Relaxed structures from a DFT study of these cases:
- a C vacancy near the interface of SiO2 on the polar faces of 4H-SiC
- a C vacancy with 4 N in place of 4 Si beside it near the interface of SiO2 on the polar faces of 4H-SiC

They can include metastable forms and reference structures, such as a clean host or a free molecule. Learned potentials proposed many of the starting structures, and made any amorphous part.

A periodic cell (C90H8N4O63Si116, charge -1, net moment 1 μB), relaxed in r2SCAN:
281
Lattice="11.0972 0 0 -0.4268 11.089 0 -0.8096 0.6209 25.9901" pbc="T T T"
C 4.03 4.658 0.492
C 4.902 1.653 0.631
C 3.14 7.652 0.616
C 7.921 1.065 0.73
C 1.849 2.407 0.739
C 0.937 5.325 0.711
C 6.125 6.887 0.696
C 8.243 9.05 0.699
C 2.284 10.587 0.743
C 10.814 0.137 0.758
C 9.971 3.074 0.772
C 6.994 3.913 0.772
C 9.147 6.088 0.805
C 0.148 8.315 0.79
C 5.269 9.839 0.775
Si 3.591 2.92 1.216
Si 2.72 5.879 1.156
Si 6.558 2.199 1.346
Si 5.702 5.153 1.294
Si 4.844 8.11 1.33
Si 1.863 8.845 1.33
Si 6.997 10.344 1.267
Si 1.424 0.688 1.369
Si 0.565 3.603 1.366
Si 8.697 4.338 1.388
Si -0.261 6.609 1.421
Si 7.819 7.345 1.351
Si 9.948 9.524 1.374
Si 3.999 11.067 1.355
Si 9.59 1.389 1.49
C 3.577 2.928 3.14
C 2.712 5.875 3.102
C 1.427 0.698 3.247
C 6.547 2.175 3.229
C 0.569 3.635 3.236
C 5.687 5.136 3.191
C 7.838 7.344 3.229
C 4.843 8.099 3.211
C 1.871 8.834 3.214
C 6.996 10.334 3.186
C 3.997 11.064 3.234
C 9.548 1.412 3.325
C 8.689 4.373 3.258
C -0.262 6.598 3.271
C 9.96 9.547 3.251
Si 3.146 1.214 3.847
Si 5.262 3.409 3.841
Si 2.29 4.16 3.793
Si 4.409 6.369 3.821
Si 1.457 7.102 3.837
Si 6.555 8.596 3.844
Si 6.137 0.453 3.857
Si 0.157 1.924 3.905
Si 8.241 2.652 3.904
Si 10.398 4.871 3.879
Si 7.399 5.619 3.853
Si 9.545 7.828 3.885
Si 3.571 9.334 3.861
Si 0.581 10.051 3.866
Si 8.684 10.773 3.903
C 6.143 0.433 5.745
C 5.253 3.4 5.742
C 2.279 4.171 5.679
C 7.403 5.619 5.734
C 4.415 6.374 5.72
C 1.452 7.113 5.725
C 6.559 8.59 5.748
C 0.586 10.056 5.749
C 3.147 1.218 5.751
C 0.132 1.927 5.771
C 8.217 2.643 5.798
C 10.385 4.88 5.75
C 9.55 7.832 5.764
C 3.579 9.336 5.755
C 8.681 10.772 5.787
Si 1.429 0.707 6.354
Si 9.513 1.413 6.404
Si 6.491 2.14 6.425
Si 3.537 2.96 6.369
Si 0.583 3.662 6.351
Si 8.675 4.377 6.378
Si 5.692 5.131 6.351
Si 2.714 5.88 6.37
Si -0.25 6.603 6.369
Si 7.834 7.343 6.371
Si 4.854 8.094 6.389
Si 1.878 8.833 6.38
Si 9.982 9.554 6.398
Si 6.979 10.296 6.432
Si 4.018 11.063 6.371
N 3.423 3.094 8.106
C 1.441 0.732 8.21
C 0.574 3.657 8.216
C 8.664 4.334 8.244
C 5.682 5.1 8.202
C 2.715 5.886 8.244
C -0.234 6.603 8.242
C 7.843 7.338 8.242
C 9.497 1.399 8.283
C 4.874 8.081 8.289
C 1.912 8.86 8.267
C 10.002 9.56 8.278
C 4.09 11.087 8.256
C 6.359 2.035 8.365
C 6.99 10.287 8.358
Si 1.921 2.474 8.795
Si 9.996 3.111 8.846
Si 9.14 6.113 8.832
Si 2.311 10.63 8.844
Si -0.264 0.213 8.901
Si 6.893 3.85 8.869
Si 3.981 4.621 8.895
Si 1.039 5.349 8.898
Si 6.141 6.817 8.908
Si 3.174 7.585 8.931
Si 0.207 8.332 8.897
Si 8.297 9.049 8.923
Si 7.785 0.939 9.012
C 5.128 1.218 8.972
Si 5.284 9.788 9.002
N 4.848 1.305 10.238
N 7.07 4.108 10.555
C 10.027 3.077 10.698
C 4.108 4.714 10.672
C 9.219 6.131 10.678
C 2.34 10.829 10.704
C 1.099 5.246 10.799
C 6.213 6.849 10.791
C 3.205 7.616 10.824
C 0.273 8.325 10.78
C 8.357 9.043 10.809
C -0.678 11.298 10.786
C 4.109 0.39 10.978
C 7.804 0.973 11.025
C 5.353 9.794 11.031
Si 8.725 4.373 11.07
Si 5.761 5.046 11.308
Si 1.404 0.924 11.406
Si 2.84 5.756 11.413
Si -0.18 6.533 11.386
Si 7.92 7.287 11.398
Si 1.982 8.914 11.401
Si 10.076 9.545 11.397
Si 9.617 1.431 11.514
Si 0.636 3.474 11.476
Si 4.926 8.007 11.508
Si 7.103 10.215 11.542
C 6.903 1.714 11.862
N 4.521 10.798 11.856
C 8.756 4.279 12.793
C 1.536 0.659 13.25
C 5.867 4.994 13.188
C 6.702 2.034 13.252
C 2.838 5.797 13.33
C -0.224 6.498 13.28
C 7.957 7.217 13.294
C 1.946 8.788 13.27
C 10.077 9.522 13.26
C 4.175 10.851 13.349
C 0.608 3.585 13.419
C 4.977 7.965 13.438
C 7.115 10.197 13.398
C 9.663 1.411 13.476
C 3.623 2.858 13.736
Si 10.245 4.751 13.81
Si 7.656 5.373 13.769
Si 9.659 7.769 13.841
Si 3.265 1.112 13.904
Si 8.435 2.834 13.889
Si 5.352 3.318 13.862
Si 4.603 6.188 13.886
Si 1.502 7.026 13.858
Si 0.68 10.018 13.859
Si 0.324 1.847 14.032
Si 2.334 4.109 14.044
Si 6.721 8.439 14.005
Si 3.618 9.125 14.044
Si 8.817 10.729 13.968
Si 5.834 11.408 14.003
C 8.764 4.374 15.12
H 1.356 7.153 15.307
O 3.097 0.683 15.523
O 5.797 3.535 15.493
O 4.865 6.024 15.514
O 9.61 7.899 15.477
O 0.651 10.131 15.514
O 6.123 0.397 15.607
O 1.909 4.522 15.636
O 7.06 8.498 15.641
O 8.811 10.472 15.6
O 0.59 1.613 15.686
O 3.38 8.861 15.661
Si 8.567 8.954 16.143
Si 1.645 0.42 16.188
H 8.754 4.413 16.206
Si 5.281 4.742 16.431
H -0.576 1.695 17.145
Si 2.474 5.039 17.05
O 2.589 6.652 17.124
Si 3.151 8.166 17.118
Si 6.273 0.729 17.162
O 7.508 1.755 17.317
O 3.933 4.349 17.255
O 6.304 5.165 17.618
O 4.933 1.445 17.745
O 8.844 8.914 17.713
O 4.614 8.164 17.794
O 1.322 11.412 17.801
O 6.134 10.397 17.906
O 10.078 1.476 17.978
O 2.13 8.995 18.078
O 1.605 4.532 18.329
Si 8.668 2.117 18.378
O 8.791 3.737 18.511
Si 5.646 9.039 18.648
O 9.006 6.438 18.694
Si 8.457 7.945 18.937
Si 1.538 10.244 18.923
O 6.848 8.034 19.043
Si 4.584 2.173 19.154
Si 5.902 4.99 19.206
O 3.02 2.534 19.334
O 5.491 3.452 19.456
Si 8.73 5.038 19.473
H 4.85 5.907 19.638
O 0.113 9.986 19.643
Si 1.925 3.668 19.663
O 8.188 1.435 19.771
O 4.933 9.496 20.015
O 7.244 5.2 20.096
O 0.55 2.986 20.193
O 2.563 10.586 20.157
O 5.018 1.101 20.279
O 9.111 8.536 20.28
O 9.799 4.835 20.663
Si 4.107 10.706 20.668
Si -0.966 9.67 20.802
O 2.453 4.627 20.895
Si 8.687 1.137 21.27
Si -0.498 3.573 21.293
O 9.264 10.95 21.288
O 9.557 2.432 21.73
O 1.038 6.677 21.749
O -0.197 9.031 22.079
O 7.364 0.914 22.206
Si 1.651 5.232 22.173
O 4.538 10.639 22.232
O 0.419 4.194 22.501
Si 0.192 7.628 22.753
Si 5.621 11.531 23.059
O 9.944 6.811 23.191
O 2.519 5.516 23.509
O 5.194 1.586 23.789
O 1.134 7.9 24.047
O 8.793 4.481 24.085
O 4.115 3.722 24.224
O 2.607 1.603 24.348
O 9.715 2.055 24.317
O 5.06 6.02 24.306
O 3.913 8.214 24.264
O 6.648 8.279 24.274
O 2.337 10.131 24.316
O 8.689 10.393 24.332
O 6.146 10.694 24.326
O -0.032 11.285 24.323
Si 9.553 5.897 24.46
Si 3.667 5.194 24.608
Si 4.064 2.22 24.733
Si 5.294 7.542 24.82
Si 2.415 8.581 24.761
Si 7.293 9.696 24.841
Si 1.47 11.348 24.892
Si 9.6 11.654 24.887
Si 8.75 3.148 25.04
O 7.391 2.175 25.318
O -0.131 5.682 25.272
O 8.509 6.78 25.343
H 0.956 3.036 25.634
H 6.216 4.521 25.668
H -0.685 8.894 25.684
H 4.427 10.471 25.673

A periodic cell (C90H8N4O63Si116, charge -2), relaxed in r2SCAN:
281
Lattice="11.0972 0 0 -0.4268 11.089 0 -0.8096 0.6209 25.9901" pbc="T T T"
C 4.051 4.612 0.498
C 4.92 1.609 0.625
C 3.16 7.601 0.622
C 10.835 0.085 0.747
C 7.947 1.015 0.722
C 1.87 2.357 0.741
C 0.96 5.276 0.725
C 6.147 6.839 0.691
C 8.261 9.002 0.686
C 2.303 10.534 0.74
C 10 3.026 0.773
C 7.021 3.865 0.764
C 9.17 6.041 0.809
C 0.168 8.261 0.793
C 5.293 9.788 0.765
Si 3.611 2.872 1.221
Si 2.743 5.829 1.174
Si 6.584 2.149 1.335
Si 5.729 5.106 1.292
Si 4.867 8.06 1.334
Si 1.881 8.792 1.338
Si 7.02 10.294 1.266
Si 4.021 11.015 1.345
Si 1.443 0.636 1.368
Si 0.591 3.552 1.381
Si 8.723 4.292 1.389
Si -0.239 6.559 1.437
Si 7.841 7.297 1.352
Si 9.968 9.473 1.372
Si 9.617 1.338 1.488
C 3.604 2.872 3.135
C 2.74 5.818 3.117
C 1.447 0.642 3.239
C 6.578 2.123 3.213
C 5.718 5.089 3.181
C 7.861 7.295 3.229
C 4.867 8.046 3.21
C 1.89 8.779 3.218
C 9.982 9.495 3.247
C 7.02 10.285 3.177
C 4.018 11.007 3.213
C 9.583 1.362 3.316
C 0.601 3.582 3.252
C 8.719 4.33 3.255
C -0.236 6.544 3.284
Si 6.152 0.399 3.846
Si 3.166 1.149 3.835
Si 5.294 3.364 3.823
Si 2.326 4.098 3.814
Si 4.44 6.313 3.832
Si 6.578 8.548 3.845
Si 0.189 1.868 3.92
Si 8.28 2.606 3.888
Si 10.427 4.816 3.899
Si 7.425 5.569 3.862
Si 1.484 7.046 3.855
Si 9.567 7.779 3.894
Si 3.592 9.281 3.862
Si 0.603 9.999 3.876
Si 8.71 10.726 3.9
C 6.145 0.386 5.723
C 3.158 1.142 5.715
C 5.295 3.359 5.704
C 2.329 4.095 5.709
C 7.429 5.572 5.747
C 4.45 6.312 5.731
C 1.483 7.046 5.742
C 6.578 8.549 5.737
C 3.594 9.279 5.744
C 0.172 1.87 5.788
C 8.269 2.604 5.762
C 10.42 4.819 5.772
C 9.571 7.784 5.767
C 0.605 10.001 5.758
C 8.705 10.733 5.773
Si 6.542 2.105 6.344
Si 1.463 0.642 6.395
Si 9.545 1.373 6.404
Si 3.604 2.851 6.353
Si 0.632 3.601 6.381
Si 8.699 4.327 6.395
Si 5.725 5.07 6.384
Si 2.754 5.806 6.385
Si -0.229 6.551 6.38
Si 7.849 7.309 6.378
Si 4.87 8.047 6.385
Si 1.901 8.776 6.393
Si 9.995 9.511 6.407
Si 6.994 10.27 6.413
Si 4.01 11.013 6.382
C 6.332 2.037 8.21
C 3.752 2.709 8.237
C 0.676 3.595 8.239
C -0.224 6.553 8.245
C 7.845 7.322 8.242
C 1.445 0.647 8.262
C 9.496 1.387 8.276
C 8.684 4.291 8.274
C 5.738 5.063 8.269
C 2.764 5.771 8.259
C 4.867 8.073 8.257
C 1.928 8.794 8.271
C 9.994 9.523 8.281
C 6.995 10.293 8.297
C 4.042 11.2 8.277
N 4.854 1.623 8.431
Si 9.133 6.088 8.837
Si 1.965 2.343 8.927
Si 10.05 3.08 8.864
Si 6.908 3.724 8.909
Si 1.062 5.311 8.913
Si 6.146 6.809 8.918
Si 3.195 7.528 8.918
Si 0.193 8.291 8.907
Si 8.271 9.05 8.924
Si 2.311 10.559 8.948
Si -0.702 11.262 8.924
Si 7.738 0.945 8.966
Si 4.055 4.515 8.958
Si 5.289 9.825 8.991
C 1.756 2.331 10.732
C 10.064 3.095 10.715
C 9.142 6.11 10.677
N 1.984 10.419 10.659
C 6.987 3.587 10.825
C 4.061 4.726 10.754
C 1.051 5.329 10.814
C 6.194 6.731 10.794
C 3.176 7.58 10.808
C 0.171 8.258 10.788
C 8.301 9.082 10.808
C 5.42 9.642 10.771
C -0.711 11.279 10.812
C 7.765 1.104 10.938
Si 8.75 4.338 11.117
N 4.405 1.198 11.231
Si 1.506 0.661 11.402
Si 5.739 4.984 11.411
Si -0.26 6.537 11.396
Si 7.865 7.31 11.389
Si 4.913 8.056 11.43
Si 1.875 8.814 11.359
Si 10.009 9.534 11.393
Si 6.942 10.31 11.444
Si 9.588 1.447 11.47
Si 0.672 3.603 11.466
Si 2.782 5.803 11.451
N 6.973 2.264 11.573
C 4.445 0.471 12.142
C 8.78 4.372 12.834
C 6.701 2.225 13.125
C 1.9 8.841 13.236
C 1.534 0.678 13.278
C 5.83 5.091 13.267
C -0.259 6.548 13.302
C 7.913 7.287 13.291
C 10.032 9.563 13.262
C 7.039 10.292 13.335
C 9.615 1.466 13.432
C 0.6 3.629 13.415
C 2.797 5.869 13.362
C 4.935 8.065 13.397
C 4.053 11.075 13.487
Si 7.649 5.45 13.796
Si 9.613 7.821 13.845
Si 6.261 0.51 13.881
Si 8.403 2.91 13.87
C 3.595 2.975 13.912
Si 5.337 3.422 13.923
Si 10.243 4.806 13.861
Si 4.564 6.302 13.899
Si 1.459 7.099 13.866
Si 0.633 10.055 13.877
Si 8.754 10.791 13.915
Si 0.267 1.881 13.977
Si 6.668 8.541 13.961
Si 3.578 9.235 13.967
Si 3.175 1.254 14.109
Si 2.288 4.198 14.104
C 8.763 4.436 15.15
H 1.304 7.26 15.311
O 6.199 0.706 15.496
O 4.82 6.156 15.535
O 9.549 7.955 15.484
O 0.603 10.159 15.539
O 5.808 3.658 15.553
O 7.005 8.593 15.609
O 3.342 8.996 15.602
O 8.754 10.547 15.558
O 2.954 0.84 15.704
O 0.445 1.639 15.653
O 1.797 4.645 15.675
Si 8.512 9.035 16.115
Si 1.482 0.476 16.241
H 8.733 4.467 16.237
Si 5.242 4.875 16.447
Si 6.258 0.888 17.081
H 10.422 1.806 17.077
Si 2.42 5.174 17.057
O 2.54 6.787 17.108
Si 3.117 8.296 17.056
O 3.879 4.479 17.251
O 7.474 1.903 17.358
O 6.248 5.315 17.649
O 4.911 1.558 17.712
O 4.583 8.274 17.721
O 8.809 9.01 17.691
O 6.092 10.512 17.754
O 1.117 11.479 17.858
O 10.051 1.62 17.954
O 2.126 9.132 18.044
Si 8.644 2.224 18.406
O 1.572 4.69 18.362
Si 5.612 9.176 18.544
O 8.747 3.839 18.59
O 8.954 6.543 18.732
Si 8.402 8.059 18.921
Si 1.48 10.315 18.936
O 6.794 8.164 18.986
Si 4.538 2.287 19.112
Si 5.846 5.116 19.227
O 2.963 2.624 19.267
O 5.426 3.574 19.444
Si 8.676 5.153 19.526
Si 1.891 3.763 19.648
H 4.795 6.027 19.677
O 0.099 9.959 19.695
O 8.203 1.476 19.781
O 4.905 9.662 19.903
O 7.182 5.316 20.132
O 0.5 3.103 20.173
O 2.518 10.691 20.152
O 4.956 1.234 20.263
O 9.01 8.652 20.288
Si 4.075 10.825 20.622
O 9.748 4.946 20.718
Si -1.003 9.707 20.841
O 2.458 4.659 20.912
Si 8.697 1.198 21.284
Si -0.532 3.669 21.299
O 9.3 11.032 21.333
O 9.532 2.518 21.734
O 1.049 6.713 21.759
O -0.268 9.022 22.114
O 7.371 0.954 22.21
Si 1.659 5.266 22.187
O 4.538 10.7 22.175
O 0.41 4.246 22.508
Si 0.176 7.63 22.771
Si 5.633 11.534 23.047
O 9.952 6.777 23.205
O 2.527 5.536 23.524
O 5.222 1.571 23.819
O 8.827 4.436 24.089
O 1.121 7.9 24.062
O 4.066 3.683 24.202
O 2.618 1.549 24.343
O 9.758 2.009 24.307
O 5.078 5.965 24.307
O 3.923 8.152 24.261
O 6.661 8.229 24.267
O 2.378 10.088 24.32
O 8.697 10.353 24.319
O 6.155 10.636 24.272
O -0.011 11.215 24.318
Si 9.578 5.854 24.473
Si 3.67 5.162 24.614
Si 4.062 2.187 24.737
Si 5.311 7.49 24.82
Si 2.432 8.536 24.77
Si 7.301 9.653 24.826
Si 1.489 11.291 24.893
Si 9.622 11.601 24.88
Si 8.791 3.098 25.04
O 7.439 2.114 25.31
O -0.105 5.646 25.282
O 8.527 6.734 25.347
H 0.972 2.992 25.636
H 6.248 4.479 25.66
H -0.663 8.832 25.688
H 4.456 10.413 25.662

A periodic cell (C90H8N4O63Si116, charge -2), relaxed in r2SCAN:
281
Lattice="11.0972 0 0 -0.4268 11.089 0 -0.8096 0.6209 25.9901" pbc="T T T"
C 4.051 4.622 0.495
C 4.917 1.619 0.627
C 3.161 7.609 0.62
C 7.948 1.023 0.72
C 1.869 2.366 0.74
C 0.961 5.284 0.725
C 6.147 6.848 0.69
C 8.261 9.01 0.686
C 2.303 10.542 0.739
C 10.835 0.091 0.75
C 10 3.035 0.776
C 7.021 3.874 0.763
C 9.171 6.049 0.808
C 0.168 8.269 0.791
C 5.292 9.797 0.764
Si 3.61 2.883 1.22
Si 2.744 5.838 1.171
Si 6.583 2.159 1.332
Si 5.728 5.116 1.289
Si 7.842 7.305 1.349
Si 4.867 8.069 1.33
Si 1.881 8.8 1.335
Si 7.02 10.303 1.262
Si 4.02 11.024 1.343
Si 1.443 0.644 1.365
Si 0.592 3.561 1.381
Si 8.724 4.301 1.387
Si -0.238 6.567 1.435
Si 9.968 9.48 1.37
Si 9.618 1.347 1.487
C 3.604 2.884 3.134
C 2.741 5.829 3.117
C 1.447 0.651 3.237
C 6.579 2.134 3.211
C 5.718 5.099 3.179
C 7.862 7.304 3.227
C 4.867 8.055 3.208
C 1.89 8.788 3.216
C 9.983 9.504 3.245
C 7.021 10.295 3.174
C 4.018 11.018 3.212
C 9.584 1.372 3.316
C 0.602 3.592 3.252
C 8.72 4.34 3.253
C -0.236 6.554 3.283
Si 6.153 0.411 3.839
Si 3.165 1.161 3.83
Si 5.294 3.375 3.822
Si 2.326 4.11 3.813
Si 4.44 6.323 3.83
Si 6.579 8.558 3.837
Si 0.19 1.878 3.919
Si 8.28 2.616 3.885
Si 10.428 4.826 3.898
Si 7.425 5.579 3.858
Si 1.484 7.055 3.853
Si 9.569 7.788 3.891
Si 3.591 9.29 3.856
Si 0.603 10.009 3.872
Si 8.711 10.736 3.894
C 6.147 0.397 5.717
C 3.157 1.156 5.71
C 5.296 3.372 5.703
C 2.33 4.109 5.708
C 7.43 5.583 5.743
C 4.451 6.325 5.732
C 1.483 7.056 5.741
C 6.579 8.56 5.733
C 3.592 9.289 5.74
C 0.174 1.881 5.786
C 8.27 2.615 5.759
C 10.421 4.829 5.771
C 9.572 7.794 5.765
C 0.606 10.011 5.755
C 8.709 10.745 5.769
Si 6.543 2.119 6.339
Si 1.462 0.653 6.394
Si 9.548 1.386 6.401
Si 3.603 2.865 6.354
Si 0.634 3.612 6.383
Si 8.701 4.338 6.393
Si 5.727 5.083 6.384
Si 2.753 5.818 6.388
Si -0.229 6.56 6.381
Si 7.852 7.317 6.372
Si 4.87 8.058 6.372
Si 1.898 8.785 6.391
Si 9.998 9.521 6.403
Si 7 10.281 6.393
Si 4.006 11.028 6.36
C 6.331 2.048 8.204
C 3.748 2.722 8.232
C 0.681 3.605 8.238
C -0.224 6.562 8.246
C 7.846 7.333 8.237
C 1.445 0.657 8.259
C 9.498 1.399 8.271
C 8.685 4.302 8.268
C 5.74 5.083 8.27
C 2.767 5.787 8.262
C 4.869 8.09 8.257
C 1.923 8.8 8.27
C 9.997 9.534 8.276
C 7.004 10.302 8.29
C 4.038 11.204 8.254
N 4.854 1.633 8.422
Si 9.133 6.096 8.837
Si 1.965 2.35 8.944
Si 10.055 3.094 8.865
Si 6.91 3.742 8.905
Si 1.063 5.319 8.918
Si 6.15 6.827 8.914
Si 3.186 7.541 8.929
Si 0.189 8.297 8.913
Si 8.284 9.056 8.909
Si 5.292 9.844 8.881
Si 2.29 10.561 8.948
Si -0.7 11.275 8.928
Si 7.746 0.969 8.96
Si 4.059 4.528 8.97
C 1.767 2.329 10.738
C 10.063 3.117 10.71
C 9.13 6.129 10.676
N 1.994 10.429 10.665
C 6.987 3.62 10.814
C 4.07 4.757 10.752
C 1.051 5.339 10.814
C 6.174 6.835 10.793
C 3.162 7.614 10.819
C 0.156 8.271 10.792
C 8.276 9.102 10.792
C 5.329 9.818 10.797
C -0.716 11.285 10.809
C 7.773 1.132 10.926
N 4.66 1.035 11.084
Si 8.75 4.352 11.118
C 4.627 11.029 11.075
Si 1.51 0.675 11.413
Si 5.724 5.027 11.412
Si -0.264 6.542 11.406
Si 7.864 7.33 11.402
Si 1.856 8.834 11.398
Si 10.004 9.552 11.403
Si 9.6 1.471 11.47
Si 0.68 3.597 11.461
Si 2.781 5.808 11.459
Si 4.864 8.066 11.495
Si 7.032 10.362 11.475
N 6.98 2.296 11.569
C 8.768 4.37 12.834
C 6.682 2.219 13.093
C 1.519 0.668 13.276
C 5.826 5.106 13.261
C -0.269 6.543 13.304
C 7.908 7.292 13.293
C 1.889 8.83 13.268
C 10.019 9.565 13.265
C 7.032 10.295 13.327
C 9.604 1.47 13.418
C 0.593 3.623 13.408
C 2.79 5.862 13.365
C 4.92 8.07 13.418
C 3.597 2.939 13.827
Si 7.643 5.45 13.799
Si 9.609 7.823 13.848
C 4.056 10.981 13.785
Si 6.178 0.486 13.884
Si 8.379 2.899 13.862
Si 5.335 3.412 13.874
Si 10.235 4.798 13.862
Si 4.551 6.301 13.913
Si 1.45 7.093 13.884
Si 0.63 10.055 13.886
Si 8.742 10.801 13.92
Si 0.258 1.873 13.976
Si 6.661 8.548 13.967
Si 3.217 1.177 14.068
Si 2.29 4.172 14.087
Si 3.57 9.267 14.064
C 8.748 4.429 15.149
H 1.28 7.198 15.332
O 6.421 0.833 15.475
O 5.771 3.647 15.515
O 4.792 6.14 15.546
O 9.545 7.955 15.484
O 0.61 10.178 15.544
O 7.005 8.6 15.609
O 8.756 10.55 15.557
O 2.881 0.986 15.709
O 0.367 1.631 15.652
O 1.825 4.59 15.668
O 3.253 8.833 15.651
Si 8.514 9.041 16.117
Si 1.454 0.511 16.243
H 8.717 4.457 16.236
Si 5.229 4.849 16.44
Si 6.275 0.91 17.061
H 10.382 1.783 17.061
Si 2.41 5.103 17.074
Si 3.063 8.221 17.124
O 2.497 6.709 17.197
O 3.883 4.436 17.265
O 7.442 1.942 17.46
O 6.254 5.282 17.628
O 4.902 1.558 17.673
O 8.825 9.02 17.69
O 6.047 10.501 17.704
O 4.537 8.244 17.78
O 1.112 11.465 17.859
O 10.041 1.605 17.954
O 2.065 9.075 18.092
O 1.542 4.582 18.349
Si 8.66 2.236 18.443
Si 5.599 9.172 18.529
O 8.8 3.852 18.606
O 8.975 6.566 18.764
Si 8.405 8.079 18.924
O 6.796 8.165 18.946
Si 1.469 10.309 18.944
Si 4.549 2.271 19.087
Si 5.857 5.099 19.211
O 2.971 2.583 19.298
O 5.425 3.563 19.44
Si 8.697 5.164 19.538
Si 1.883 3.709 19.663
H 4.812 6.019 19.656
O 0.09 9.999 19.73
O 8.241 1.492 19.825
O 4.947 9.661 19.917
O 7.192 5.306 20.119
O 2.538 10.683 20.139
O 4.995 1.218 20.229
O 0.497 3.064 20.219
O 8.984 8.698 20.294
Si 4.093 10.822 20.609
O 9.761 4.954 20.741
O 2.447 4.65 20.901
Si 10.084 9.729 20.864
Si 8.707 1.215 21.329
Si -0.53 3.672 21.328
O 9.308 11.049 21.397
O 9.525 2.541 21.79
O 1.055 6.719 21.754
O -0.277 9.02 22.124
O 7.371 0.97 22.239
Si 1.665 5.271 22.179
O 4.533 10.716 22.173
O 0.419 4.258 22.529
Si 0.179 7.63 22.768
Si 5.627 11.539 23.052
O 9.956 6.776 23.204
O 2.542 5.55 23.511
O 5.219 1.572 23.835
O 8.825 4.443 24.094
O 1.125 7.901 24.062
O 4.065 3.689 24.204
O 2.612 1.558 24.346
O 9.768 2.018 24.321
O 5.085 5.97 24.31
O 3.926 8.158 24.262
O 6.667 8.231 24.268
O 2.379 10.094 24.321
O 8.693 10.364 24.323
O 6.144 10.633 24.277
O -0.012 11.215 24.321
Si 9.582 5.858 24.472
Si 3.673 5.171 24.608
Si 4.057 2.194 24.74
Si 5.314 7.496 24.818
Si 2.433 8.541 24.767
Si 7.299 9.659 24.825
Si 1.488 11.296 24.891
Si 9.623 11.607 24.882
Si 8.792 3.106 25.042
O 7.441 2.121 25.31
O -0.102 5.649 25.284
O 8.535 6.744 25.347
H 0.971 3.002 25.636
H 6.249 4.489 25.659
H -0.664 8.84 25.687
H 4.455 10.423 25.662
